Relaxed crystal structures

Y2NiGe (P21/m), relaxed in r2SCAN:
{"group": "P2_1/m", "cell": {"a": 5.802, "b": 4.128, "c": 7.734, "beta": 110.16}, "sites": [["Y", "2e", 0.2219, 0.25, 0.4458], ["Y", "2e", 0.2241, 0.25, 0.9121], ["Ni", "2e", 0.6289, 0.25, 0.2829], ["Ge", "2e", 0.6603, 0.25, 0.791]]}

BaNiGe2 (Cmcm), relaxed in r2SCAN:
{"group": "Cmcm", "cell": {"a": 4.657, "b": 17.546, "c": 4.263}, "sites": [["Ba", "4c", 0, 0.108, 0.25], ["Ni", "4c", 0, 0.3163, 0.25], ["Ge", "4c", 0, 0.4569, 0.25], ["Ge", "4c", 0, 0.7474, 0.25]]}
